Relaxed structures from a DFT study of interstitial O near the interface of amorphous HfO2 on amorphous In3GaZn2O8

They can include metastable forms and reference structures, such as a clean host or a free molecule. Learned potentials proposed many of the starting structures, and made any amorphous part.

A periodic cell (Ga10Hf40In30O161Zn20, charge -1, net moment 1 μB), relaxed in HSE06:
261
Lattice="11 0 0 0 11 0 0 0 26.6804" pbc="T T T"
O 4.358 5.808 0.314
In 1.73 9.27 0.269
O 5.062 0.07 0.512
O 3.49 8.312 0.702
Ga 0.852 4.106 0.761
O 10.521 5.421 0.899
In 9.663 1.842 0.969
Zn 5.114 1.925 1.116
O 0.41 7.821 1.124
O 7.05 5.323 1.417
Zn 6.914 7.403 1.405
O 8.865 7.381 1.55
O 7.444 9.71 1.463
In 9.633 9.421 1.796
In 1.958 0.984 1.888
O 0.646 2.611 1.919
O 1.957 5.126 1.945
In 4.889 9.552 1.933
O 0.724 10.261 1.89
In 3.673 6.559 2.099
Zn 7.246 0.432 2.346
In 8.921 5.289 2.335
O 3.595 2.211 2.437
Ga 0.752 6.504 2.418
O 9.259 0.427 2.499
O 6.502 2.316 2.505
Zn 5.986 4.158 2.487
O 9.22 3.231 2.735
O 5.397 7.659 2.726
O 3.149 10.458 2.866
Zn 3.043 3.863 3.31
O 2.131 7.424 3.265
O 4.628 5.075 3.423
O 5.778 10.732 3.541
O 10.496 6.005 3.647
In 1.565 9.328 3.689
Zn 4.218 0.872 3.848
O 10.274 9.1 3.87
Zn 7.85 2.469 3.974
In 0.036 3.345 4.033
O 7.89 5.633 4.207
O 0.631 1.286 4.365
In 9.934 0.091 4.571
O 1.825 4.159 4.726
In 5.751 6.623 4.651
In 9.231 7.399 4.66
O 7.284 8.12 4.836
O 7.999 0.68 4.938
In 6.62 9.943 5.322
O 3.452 1.373 5.489
O 6.998 3.098 5.638
O 9.685 3.555 5.578
O 3.87 6.978 5.618
O 1.932 9.584 5.709
Ga 8.039 4.657 5.82
In 1.521 0.904 6.265
In 2.515 5.419 6.277
O 6.321 5.533 6.322
O 4.732 9.755 6.267
O 9.891 7.86 6.547
Ga 3.339 8.49 6.536
O 10.607 10.855 6.56
Zn 5.452 3.623 6.817
Ga 4.273 0.445 6.861
In 7.574 1.442 6.92
Zn 0.426 8.986 7.016
O 7.384 10.382 7.222
O 5.545 1.617 7.415
O 8.788 5.255 7.419
O 1.856 7.505 7.384
O 3.842 4.382 7.462
O 0.947 5.087 7.55
In 10.439 3.758 7.643
O 2.796 0.325 7.916
O 0.765 2.054 7.93
Ga 9.11 6.988 7.922
O 9.015 2.218 8.099
Zn 6.386 6.021 8.152
O 3.512 8.346 8.512
In 10.279 0.472 8.577
O 7.523 7.54 8.723
O 6.335 4.041 8.789
O 0.553 9.723 8.933
Zn 1.243 6.401 8.958
In 7.023 9.641 9.103
O 10.349 6.96 9.294
Zn 5.404 1.339 9.421
Zn 2.043 2.029 9.388
In 4.315 4.434 9.51
In 2.647 9.975 9.533
O 5.018 10.434 9.648
O 9.049 9.994 9.731
O 7.26 1.238 9.794
In 7.969 3.315 9.809
O 9.945 4.189 9.816
O 5.308 6.347 9.8
O 3.947 2.457 9.89
O 2.65 5.61 10.168
Ga 10.535 8.733 10.27
O 10.393 1.185 10.527
In 3.679 7.371 10.567
O 1.331 7.865 10.737
O 2.282 0.532 10.794
Ga 9.728 5.867 10.804
In 6.935 7.03 11.061
O 1.606 3.015 11.164
O 7.945 5.249 11.208
O 6.611 9.051 11.153
In 8.522 0.553 11.271
O 9.137 7.636 11.327
In 10.584 3.023 11.613
O 3.518 9.147 11.556
Ga 5.14 10.12 11.586
O 8.493 2.679 11.835
Zn 0.709 0.361 11.853
In 3.547 1.946 11.947
O 4 4.064 12.129
In 2.021 4.834 12.068
O 10.824 9.635 12.054
O 10.849 5.228 12.165
O 5.405 0.892 12.261
O 5.247 6.796 12.493
In 1.354 8.293 12.785
Zn 8.069 4.215 12.954
O 8.057 10.656 13.036
In 9.114 8.763 13.083
O 10.817 1.491 13.174
Ga 4.949 5.141 13.232
O 2.234 6.453 13.441
O 2.629 1.021 13.591
O 5.195 9.853 13.669
O 6.378 4.154 13.78
O 1.214 3.896 13.935
O 10.671 7.543 13.908
O 7.678 7.692 14.043
Zn 5.809 8.016 13.954
Hf 6.356 0.42 14.207
Zn 3.372 10.372 14.345
O 9.256 4.64 14.42
Hf 0.077 5.633 14.375
Zn 9.793 0.731 14.725
Hf 1.192 2.041 14.686
O 2.249 8.773 14.669
O 4.325 5.326 14.995
O 5.233 1.954 15.094
O 8.068 0.477 15.389
Hf 3.103 6.972 15.377
O 0.487 10.946 15.402
Zn 8.317 6.732 15.535
O 10.444 2.438 15.692
Hf 5.833 3.933 15.749
O 4.872 7.984 15.676
O 1.522 5.834 15.945
O 2.47 2.405 16.233
O 5.847 10.782 16.172
O 10.043 5.993 16.256
O 3.118 10.752 16.301
O 7.509 2.848 16.373
Hf 9.285 3.907 16.416
O 6.968 5.48 16.373
Hf 1.38 9.755 16.679
Hf 4.343 1.254 16.833
O 7.648 7.968 17.043
Hf 5.808 8.949 17.179
Hf 7.789 0.962 17.313
O 4.684 3.424 17.329
O 2.479 7.849 17.291
O 10.797 8.326 17.395
O 0.123 4.128 17.624
Hf 0.635 6.452 17.682
O 9.47 10.721 17.666
Hf 2.005 3.35 17.906
O 8.641 4.685 18.208
O 5.946 1.303 18.314
O 9.233 2.099 18.276
Hf 7.094 6.048 18.334
Hf 9.034 8.846 18.335
O 5.314 7.416 18.427
O 4.5 9.912 18.524
O 7.219 10.054 18.512
O 1.29 10.7 18.48
O 3.366 1.934 18.676
O 2.183 5.193 18.748
O 0.9 2.159 19.13
Hf 10.485 0.593 19.233
O 5.986 4.843 19.319
Hf 5.246 3.031 19.435
Hf 10.043 3.701 19.439
Hf 3.624 8.171 19.384
O 10.688 5.903 19.524
O 8.357 7.221 19.489
O 1.505 7.744 19.759
O 10.017 9.523 19.999
Hf 5.897 10.719 20.018
Hf 2.501 0.711 20.078
O 6.827 2.48 20.511
O 4.521 1.064 20.714
O 9.835 1.968 20.716
O 8.71 4.538 20.729
Hf 1.535 5.805 20.651
O 3.633 6.597 20.664
O 2.724 9.745 20.735
O 5.078 9.057 20.905
O 0.647 0.218 21.004
O 0.482 4.022 21.045
O 4.31 3.723 21.148
Hf 9.309 6.375 21.138
Hf 0.714 9.108 21.188
O 7.324 10.662 21.376
O 2.311 1.958 21.71
O 0.114 7.012 21.891
Hf 7.491 3.52 21.998
Hf 0.328 2.177 22.078
O 8.055 7.643 22.096
Hf 4.406 5.525 22.23
O 6.423 5.245 22.389
O 2.269 5.664 22.544
Hf 4.164 2.18 22.643
Hf 3.913 9.174 22.59
Hf 8.225 9.558 22.659
O 1.974 8.597 22.819
O 10.241 9.431 22.796
O 4.224 0.07 23.109
O 8.873 5.392 23.076
O 6.204 2.391 23.258
O 8.906 2.651 23.276
O 4.804 7.406 23.269
O 4.051 4.082 23.635
O 0.611 0.71 23.718
O 0.435 3.28 23.817
Hf 7.287 6.619 23.801
Hf 1.363 6.904 23.823
O 8.639 10.947 24.236
O 7.304 8.679 24.261
O 3.22 1.858 24.547
Hf 9.733 4.247 24.554
Hf 7.556 1.734 24.671
Hf 10.53 10.28 24.687
O 3.771 9.243 24.839
O 6.162 0.224 24.928
O 10.952 5.944 24.904
O 5.78 5.842 24.997
O 2.826 6.346 25.042
O 0.61 8.54 25.241
Hf 4.152 0.158 25.254
Hf 1.183 1.936 25.255
O 8.049 3.545 25.476
O 8.438 6.285 25.475
Hf 3.863 4.371 25.603
Hf 4.508 7.43 25.583
Hf 7.323 9.935 26.076
O 10.87 0.602 26.189
O 10.612 3.15 26.212
O 9.32 9.187 26.211
O 2.179 3.541 26.278
Zn 6.759 4.705 26.304
O 5.28 3.208 26.38
Hf 10.045 7.142 26.364
O 2.398 0.326 26.485
O 7.987 0.996 26.611
O 6.061 8.346 26.55

A periodic cell (Ga10Hf40In30O160Zn20), relaxed in r2SCAN:
260
Lattice="11 0 0 0 11 0 0 0 26.6804" pbc="T T T"
O 4.352 5.733 0.326
In 1.706 9.24 0.267
O 5.056 0.04 0.489
Ga 0.837 4.086 0.749
O 3.465 8.26 0.694
In 9.631 1.844 0.949
O 10.483 5.378 0.899
Zn 5.059 1.906 1.073
O 0.393 7.777 1.124
O 7.013 5.309 1.425
Zn 6.897 7.395 1.43
O 7.399 9.659 1.461
O 8.844 7.34 1.597
In 9.593 9.387 1.784
In 1.894 0.952 1.905
O 0.596 2.607 1.931
O 1.937 5.089 1.948
In 4.856 9.519 1.912
O 0.671 10.223 1.889
In 3.64 6.528 2.094
Zn 7.196 0.463 2.183
In 8.887 5.231 2.347
O 9.206 0.41 2.446
O 3.563 2.179 2.389
Ga 0.727 6.469 2.424
O 6.441 2.33 2.47
Zn 5.913 4.163 2.466
O 5.358 7.626 2.736
O 9.163 3.176 2.803
O 3.112 10.424 2.854
Zn 3.021 3.813 3.255
O 2.102 7.377 3.294
O 4.586 5.052 3.477
O 5.746 10.771 3.46
O 10.487 5.937 3.655
In 1.516 9.288 3.707
Zn 4.169 0.858 3.823
O 10.225 9.1 3.891
Zn 7.703 2.457 3.971
In 0.021 3.332 4.036
O 0.67 1.236 4.339
O 7.875 5.587 4.254
In 9.903 0.148 4.458
In 9.18 7.365 4.592
O 1.855 4.054 4.716
In 5.735 6.609 4.665
O 7.24 8.134 4.74
O 7.957 0.703 4.919
In 6.573 9.969 5.209
O 3.463 1.355 5.486
O 7.086 3.096 5.727
O 9.817 3.692 5.677
O 3.805 6.995 5.671
O 1.945 9.604 5.692
Ga 8.102 4.654 5.9
In 2.644 5.286 6.184
In 1.526 0.721 6.259
O 4.779 9.735 6.341
O 6.344 5.569 6.372
Ga 3.281 8.569 6.515
O 10.386 0.068 6.561
O 9.656 7.761 6.557
Ga 4.309 0.463 6.855
Zn 5.538 3.571 6.897
In 7.732 1.387 6.968
O 7.528 10.235 7.097
Zn 9.429 9.51 7.209
O 5.663 1.539 7.41
O 3.878 4.28 7.482
O 1.049 5.483 7.451
O 8.77 5.117 7.62
In 10.678 3.906 7.66
O 2.853 0.321 7.944
O 0.894 2.136 7.907
Ga 9.094 6.87 8.03
O 9.093 2.325 8.177
Zn 6.186 6.138 8.151
O 2.883 8.098 8.26
In 10.467 0.644 8.677
O 6.301 4.071 8.82
O 7.489 7.502 8.774
Zn 1.507 6.737 8.898
In 7.016 9.683 9.095
O 0.671 9.952 9.113
O 9.182 9.773 9.214
Zn 2.224 1.891 9.329
O 10.469 7.002 9.252
Zn 5.455 1.285 9.418
In 2.729 9.818 9.537
O 7.297 0.838 9.583
In 8.123 3.641 9.627
In 4.299 4.448 9.568
O 4.963 10.331 9.624
O 10.182 4.272 9.821
O 5.243 6.437 9.846
O 4.047 2.424 9.894
O 2.638 5.602 10.212
Ga 10.622 8.812 10.195
O 10.278 1.123 10.645
O 2.381 0.482 10.807
Ga 9.913 5.98 10.806
O 1.373 7.899 10.753
In 7.013 7.095 10.983
O 8.089 5.345 11.133
In 3.694 7.189 11.095
O 1.642 2.944 11.173
O 6.735 9.136 11.201
In 8.332 0.726 11.325
O 9.226 7.726 11.282
O 8.412 2.807 11.638
In 10.594 3.022 11.59
O 3.567 9.149 11.633
Ga 5.181 10.111 11.593
Zn 0.768 0.385 11.835
In 3.595 1.911 11.949
O 4.059 4.066 12.096
In 2.029 4.769 12.101
O 10.85 9.687 12.075
O 5.523 0.896 12.213
O 10.885 5.241 12.216
O 5.396 6.778 12.524
In 1.357 8.343 12.805
Zn 8.064 4.29 12.873
In 9.159 8.82 13.066
O 8.111 10.747 13.079
O 10.824 1.54 13.167
O 2.592 6.573 13.213
Ga 4.985 5.119 13.251
O 2.654 1.018 13.611
O 5.229 9.866 13.68
O 6.419 4.126 13.776
O 10.716 7.508 13.888
O 1.255 3.934 13.975
O 7.748 7.721 14.042
Zn 5.885 8.044 13.979
Hf 6.377 0.429 14.255
Zn 3.394 10.366 14.347
O 9.219 4.592 14.398
Hf 0 5.598 14.392
Zn 9.789 0.722 14.694
Hf 1.199 2.041 14.695
O 2.257 8.771 14.692
O 4.337 5.302 14.999
O 5.216 1.946 15.083
O 8.091 0.424 15.429
Hf 3.155 6.987 15.352
O 0.492 10.945 15.377
Zn 8.31 6.742 15.552
O 10.443 2.43 15.684
O 4.915 7.983 15.668
Hf 5.84 3.911 15.755
O 1.506 5.919 15.857
O 2.475 2.4 16.239
O 5.846 10.775 16.186
O 10.008 5.963 16.259
O 3.12 10.738 16.3
O 7.498 2.807 16.368
Hf 9.262 3.876 16.424
O 6.978 5.462 16.366
Hf 1.375 9.747 16.669
Hf 4.345 1.232 16.846
O 7.654 7.959 17.038
Hf 5.822 8.945 17.204
Hf 7.801 0.933 17.343
O 4.692 3.419 17.338
O 2.527 7.842 17.303
O 10.813 8.302 17.375
O 0.141 4.125 17.6
Hf 0.656 6.433 17.671
O 9.496 10.696 17.669
Hf 2.017 3.33 17.921
O 8.629 4.653 18.215
O 5.949 1.286 18.318
O 9.244 2.087 18.266
Hf 7.087 6.03 18.338
Hf 9.052 8.82 18.332
O 5.315 7.395 18.422
O 4.501 9.908 18.532
O 7.236 10.038 18.522
O 1.3 10.68 18.475
O 3.371 1.902 18.677
O 2.196 5.195 18.725
O 0.897 2.143 19.128
Hf 10.494 0.57 19.239
O 5.989 4.834 19.346
Hf 3.598 8.153 19.348
Hf 5.249 3.015 19.436
Hf 10.053 3.687 19.436
O 10.681 5.881 19.507
O 8.351 7.199 19.483
O 1.481 7.724 19.735
O 10.017 9.49 20.001
Hf 5.913 10.711 20.042
Hf 2.513 0.675 20.082
O 6.835 2.449 20.502
Hf 1.53 5.788 20.646
O 4.527 1.048 20.723
O 9.832 1.948 20.718
O 8.722 4.511 20.735
O 3.624 6.598 20.655
O 2.73 9.705 20.726
O 5.11 9.053 20.921
O 0.65 0.186 21.007
O 0.496 4 21.037
O 4.285 3.7 21.128
Hf 9.298 6.358 21.138
Hf 0.711 9.079 21.192
O 7.356 10.681 21.382
O 2.306 1.932 21.706
O 0.103 6.987 21.887
Hf 7.496 3.487 21.995
Hf 0.327 2.15 22.08
O 8.034 7.623 22.087
Hf 4.401 5.5 22.204
O 6.415 5.206 22.377
O 2.264 5.645 22.537
Hf 4.154 2.159 22.64
Hf 3.916 9.136 22.581
Hf 8.213 9.537 22.662
O 1.969 8.566 22.819
O 10.226 9.408 22.797
O 4.194 0.04 23.099
O 8.861 5.372 23.084
O 6.191 2.368 23.252
O 8.895 2.617 23.288
O 4.81 7.364 23.269
O 4.035 4.062 23.614
O 0.605 0.676 23.719
O 0.437 3.258 23.812
Hf 7.259 6.591 23.795
Hf 1.351 6.873 23.828
O 7.273 8.651 24.259
O 8.617 10.924 24.26
O 3.213 1.845 24.547
Hf 9.724 4.211 24.546
Hf 7.519 1.714 24.684
Hf 10.511 10.253 24.691
O 3.763 9.201 24.839
O 6.138 0.185 24.904
O 10.933 5.91 24.907
O 5.762 5.791 24.993
O 2.803 6.302 25.052
Hf 4.129 0.124 25.241
O 0.585 8.505 25.236
Hf 1.175 1.901 25.259
O 8.058 3.51 25.511
O 8.399 6.267 25.489
Hf 3.865 4.311 25.588
Hf 4.489 7.378 25.577
Hf 7.282 9.886 26.061
O 10.839 0.578 26.197
O 10.614 3.125 26.201
O 9.287 9.146 26.214
O 5.31 3.138 26.311
O 2.18 3.497 26.295
Zn 6.763 4.692 26.305
Hf 10.023 7.102 26.36
O 2.374 0.298 26.478
O 6.036 8.293 26.552
O 7.918 0.967 26.651
